Relaxed structures: C2/m Y2Si2O7(110) on P-3m1 HfSe2(0001)

3 cells of Y2Si2O7(110) on 6 of HfSe2(0001), with [1-1-2] along [11-20]; the film is strained by −3.4% and −4.4% in the plane and +3.5% along its normal. The learned potential PET-MAD placed the film on the substrate, for up to three pairs of terminations. DFT then relaxed up to 6 Å on each side of the interface, with the rest of the substrate held and the rest of the film rigid, and the same atoms of each slab alone.

The interface (24 Hf, 84 O, 48 Se, 24 Si and 24 Y atoms), relaxed in r2SCAN+rVV10:
204
Lattice="-7.5095 0 0 1.8774 -9.7552 0 0 0 60.48" pbc="T T F"
Se -3.757 -8.672 7.546
Se -0.003 -8.672 7.546
Se -5.635 -5.421 7.546
Se -1.88 -5.421 7.546
Se -3.757 -2.169 7.546
Se -0.003 -2.169 7.546
Hf -3.759 -6.51 9.1
Hf -0.004 -6.51 9.1
Hf -5.636 -3.258 9.1
Hf -1.882 -3.258 9.1
Hf -3.759 -0.006 9.1
Hf -0.004 -0.006 9.1
Se -5.634 -7.585 10.651
Se -1.879 -7.585 10.651
Se -3.756 -4.333 10.651
Se -0.002 -4.333 10.651
Se -5.634 -1.082 10.651
Se -1.879 -1.082 10.651
Se -3.755 -8.671 13.757
Se 0 -8.671 13.757
Se -5.632 -5.42 13.757
Se -1.877 -5.42 13.757
Se -3.755 -2.168 13.757
Se 0 -2.168 13.757
Hf -3.755 -6.503 15.312
Hf 0 -6.503 15.312
Hf -5.632 -3.252 15.312
Hf -1.877 -3.252 15.312
Hf -3.755 0 15.312
Hf 0 0 15.312
Se -5.632 -7.587 16.867
Se -1.877 -7.587 16.867
Se -3.755 -4.336 16.867
Se 0 -4.336 16.867
Se -5.632 -1.084 16.867
Se -1.877 -1.084 16.867
Se -3.755 -8.671 19.947
Se 0 -8.671 19.947
Se -5.632 -5.42 19.947
Se -1.877 -5.42 19.947
Se -3.755 -2.168 19.947
Se 0 -2.168 19.947
Hf -3.755 -6.503 21.502
Hf 0 -6.503 21.502
Hf -5.632 -3.252 21.502
Hf -1.877 -3.252 21.502
Hf -3.755 0 21.502
Hf 0 0 21.502
Se -5.632 -7.587 23.057
Se -1.877 -7.587 23.057
Se -3.755 -4.336 23.057
Se 0 -4.336 23.057
Se -5.632 -1.084 23.057
Se -1.877 -1.084 23.057
Se -3.759 -8.663 26.099
Se -0.04 -8.675 26.117
Se -5.652 -5.416 26.137
Se -0.043 -2.21 26.14
Se -1.899 -5.431 26.167
Se -3.763 -2.213 26.153
Hf -0.005 -0.003 27.638
Hf -3.804 -6.515 27.694
Hf 0.008 -6.516 27.697
Hf -1.895 -3.289 27.741
Hf -5.668 -3.248 27.716
Hf -3.796 -0.032 27.655
Se -5.652 -7.622 29.213
Se -1.896 -7.611 29.247
Se -5.664 -1.072 29.213
Se -1.895 -1.068 29.224
Se -3.788 -4.359 29.298
Se -0.016 -4.358 29.285
O -5.96 -6.326 31.785
O -1.636 -3.06 31.884
O -5.579 -2.259 32.001
O -4.052 -0.053 31.977
O 0.847 -8.838 32.164
O -2.164 -5.607 32.21
Y -2.487 -7.674 32.392
Y -5.536 -4.353 32.412
Y -1.846 -1.035 32.426
Si -5.969 -7.556 32.815
Si -1.508 -4.303 32.883
Si -4.813 -1.181 32.891
O -4.416 -7.723 33.333
O 0.046 -4.438 33.378
O -3.525 -1.747 33.716
O -5.796 -0.578 34.057
O 0.774 -7.236 34.269
O -1.869 -7.89 34.441
O -2.221 -4.111 34.387
O -0.834 -1.298 34.425
O -4.934 -4.577 34.453
Si -6.905 -1.108 35.163
Si -0.481 -7.646 35.267
Si -3.557 -4.421 35.302
Y -3.982 -7.811 35.621
Y 0.408 -4.52 35.619
Y -2.75 -1.311 35.737
O -6.438 -2.444 35.94
O -0.199 -8.984 36.096
O -3.333 -5.793 36.098
O -4.983 -9.652 36.233
O -0.552 -6.386 36.258
O -3.624 -3.217 36.37
O -2.633 -7.987 37.425
O -5.432 -7.297 37.435
O -5.762 -4.735 37.425
O -1.051 -4.045 37.435
O -1.381 -1.483 37.425
O -4.18 -0.793 37.435
Y 1.127 -9.198 37.908
Y -2.002 -5.947 37.908
Y -5.131 -2.695 37.908
Si -2.242 -9.23 38.356
Si -5.371 -5.978 38.356
Si -0.99 -2.727 38.356
O -0.8 -9.063 39.076
O -3.929 -5.812 39.076
O 0.452 -2.56 39.076
O -3.322 -9.332 39.573
O 1.058 -6.081 39.573
O -2.071 -2.829 39.573
O 1.662 -9.599 40.067
O -1.467 -6.348 40.067
O -4.596 -3.096 40.067
Si -4.406 -9.434 40.788
Si -0.025 -6.182 40.788
Si -3.154 -2.93 40.788
Y -0.265 -9.465 41.234
Y -3.394 -6.213 41.234
Y -6.523 -2.962 41.234
O -4.346 -8.114 41.708
O 0.364 -7.425 41.72
O 0.035 -4.862 41.708
O -2.765 -4.174 41.72
O -3.094 -1.611 41.708
O -5.894 -0.922 41.72
O 1.124 -9.716 42.998
O -1.674 -9.026 43.007
O -2.005 -6.464 42.998
O -4.803 -5.774 43.007
O -5.134 -3.212 42.998
O -0.423 -2.522 43.007
Y -5.755 -7.676 43.48
Y -1.374 -4.424 43.48
Y -4.503 -1.172 43.48
Si -1.614 -7.707 43.928
Si -4.742 -4.456 43.928
Si -0.362 -1.204 43.928
O -0.172 -7.541 44.648
O -3.301 -4.289 44.648
O -6.43 -1.037 44.648
O -2.694 -7.81 45.146
O -5.823 -4.558 45.146
O -1.443 -1.306 45.146
O -5.22 -8.077 45.639
O -0.839 -4.825 45.639
O -3.968 -1.573 45.639
Si -3.778 -7.911 46.36
Si 0.603 -4.659 46.36
Si -2.526 -1.408 46.36
Y 0.363 -7.942 46.806
Y -2.766 -4.691 46.806
Y -5.895 -1.439 46.806
O -3.388 -9.154 47.292
O -3.718 -6.591 47.28
O 0.992 -5.903 47.292
O -6.847 -3.34 47.28
O -2.137 -2.651 47.292
O -2.466 -0.088 47.28
O -1.072 -7.468 48.501
O -4.201 -4.217 48.501
O 0.179 -0.965 48.501
O -5.849 -8.171 48.669
O -1.468 -4.919 48.669
O -4.597 -1.668 48.669
Y -2.007 -9.368 49.037
Y -5.136 -6.116 49.037
Y -0.755 -2.865 49.037
Si -5.435 -9.47 49.519
Si -1.054 -6.218 49.519
Si -4.183 -2.967 49.519
O -3.986 -9.202 50.215
O 0.395 -5.95 50.215
O -2.734 -2.699 50.215
O -2.1 -6.566 50.724
O -5.229 -3.314 50.724
O -0.848 -0.062 50.724
O -1.433 -9.33 51.187
O -4.562 -6.078 51.187
O -0.182 -2.827 51.187
Si 0 -9.478 51.978
Si -3.129 -6.226 51.978
Si -6.258 -2.975 51.978
Y -3.291 -9.441 52.265
Y 1.09 -6.19 52.265
Y -2.039 -2.938 52.265
O 0.497 -8.156 52.721
O -2.632 -4.904 52.721
O -5.761 -1.652 52.721
O -3.372 -7.458 52.987
O -6.5 -4.206 52.987
O -2.12 -0.954 52.987

The strained slab of C2/m Y2Si2O7(110) alone (84 O, 24 Si and 24 Y atoms), relaxed in r2SCAN+rVV10:
132
Lattice="-7.5095 0 0 1.8774 -9.7552 0 0 0 34.56" pbc="T T F"
O -5.914 -6.413 6.654
O -1.667 -3.115 6.781
O -5.462 -2.381 6.84
O -4.076 -0.075 6.866
O 0.908 -8.953 7.044
O -2.17 -5.696 7.106
Y -2.578 -7.735 7.368
Y -5.617 -4.439 7.35
Y -1.856 -1.099 7.353
Si -6.001 -7.629 7.696
Si -1.565 -4.364 7.775
Si -4.823 -1.244 7.751
O -4.482 -7.761 8.33
O -0.02 -4.482 8.312
O -3.545 -1.724 8.648
O -5.887 -0.686 8.866
O 0.637 -7.285 9.085
O -2.317 -4.161 9.254
O -1.953 -7.954 9.407
O -5.006 -4.63 9.403
O -0.88 -1.366 9.361
Si -6.932 -1.149 10.054
Si -0.534 -7.678 10.173
Si -3.611 -4.447 10.223
Y 0.375 -4.531 10.55
Y -4.018 -7.816 10.576
Y -2.776 -1.324 10.662
O -6.452 -2.463 10.865
O -0.206 -8.997 11.018
O -3.356 -5.8 11.043
O -5.003 -9.68 11.113
O -0.579 -6.409 11.158
O -3.654 -3.232 11.279
O -2.65 -8.009 12.354
O -5.449 -7.32 12.364
O -5.779 -4.758 12.354
O -1.068 -4.068 12.364
O -1.398 -1.506 12.354
O -4.197 -0.816 12.364
Y 1.11 -9.221 12.837
Y -2.019 -5.969 12.837
Y -5.148 -2.718 12.837
Si -2.259 -9.253 13.284
Si -5.388 -6.001 13.284
Si -1.007 -2.749 13.284
O -0.817 -9.086 14.004
O -3.946 -5.835 14.004
O 0.435 -2.583 14.004
O -3.339 -9.355 14.502
O 1.041 -6.104 14.502
O -2.088 -2.852 14.502
O 1.645 -9.622 14.995
O -1.484 -6.37 14.995
O -4.613 -3.119 14.995
Si -4.423 -9.457 15.716
Si -0.042 -6.205 15.716
Si -3.171 -2.953 15.716
Y -0.282 -9.488 16.163
Y -3.411 -6.236 16.163
Y -6.54 -2.985 16.163
O -4.363 -8.137 16.636
O 0.347 -7.448 16.648
O 0.018 -4.885 16.636
O -2.782 -4.197 16.648
O -3.111 -1.633 16.636
O -5.911 -0.945 16.648
O 1.107 -9.738 17.926
O -1.691 -9.049 17.936
O -2.022 -6.487 17.926
O -4.82 -5.797 17.936
O -5.151 -3.235 17.926
O -0.44 -2.545 17.936
Y -5.772 -7.698 18.409
Y -1.391 -4.447 18.409
Y -4.52 -1.195 18.409
Si -1.631 -7.73 18.856
Si -4.76 -4.478 18.856
Si -0.379 -1.227 18.856
O -0.189 -7.564 19.576
O -3.318 -4.312 19.576
O -6.447 -1.06 19.576
O -2.711 -7.833 20.074
O -5.84 -4.581 20.074
O -1.46 -1.329 20.074
O -5.237 -8.099 20.567
O -0.856 -4.848 20.567
O -3.985 -1.596 20.567
Si -3.795 -7.934 21.288
Si 0.586 -4.682 21.288
Si -2.543 -1.43 21.288
Y 0.346 -7.965 21.735
Y -2.783 -4.714 21.735
Y -5.912 -1.462 21.735
O -3.405 -9.177 22.22
O -3.735 -6.614 22.208
O 0.975 -5.925 22.22
O 0.646 -3.362 22.208
O -2.154 -2.674 22.22
O -2.483 -0.111 22.208
O -1.089 -7.491 23.43
O -4.218 -4.24 23.43
O 0.163 -0.988 23.43
O -5.866 -8.194 23.597
O -1.485 -4.942 23.597
O -4.614 -1.69 23.597
Y -2.024 -9.391 23.966
Y -5.153 -6.139 23.966
Y -0.772 -2.887 23.966
Si -5.452 -9.493 24.447
Si -1.071 -6.241 24.447
Si -4.2 -2.989 24.447
O -4.003 -9.225 25.143
O 0.378 -5.973 25.143
O -2.751 -2.721 25.143
O -2.117 -6.588 25.652
O -5.246 -3.337 25.652
O -0.865 -0.085 25.652
O -1.45 -9.353 26.115
O -4.579 -6.101 26.115
O -0.199 -2.85 26.115
Si -0.017 -9.501 26.906
Si -3.146 -6.249 26.906
Si -6.275 -2.998 26.906
Y -3.308 -9.464 27.193
Y 1.073 -6.212 27.193
Y -2.056 -2.961 27.193
O 0.48 -8.178 27.649
O -2.649 -4.927 27.649
O -5.778 -1.675 27.649
O -3.389 -7.48 27.915
O -6.517 -4.229 27.915
O -2.137 -0.977 27.915
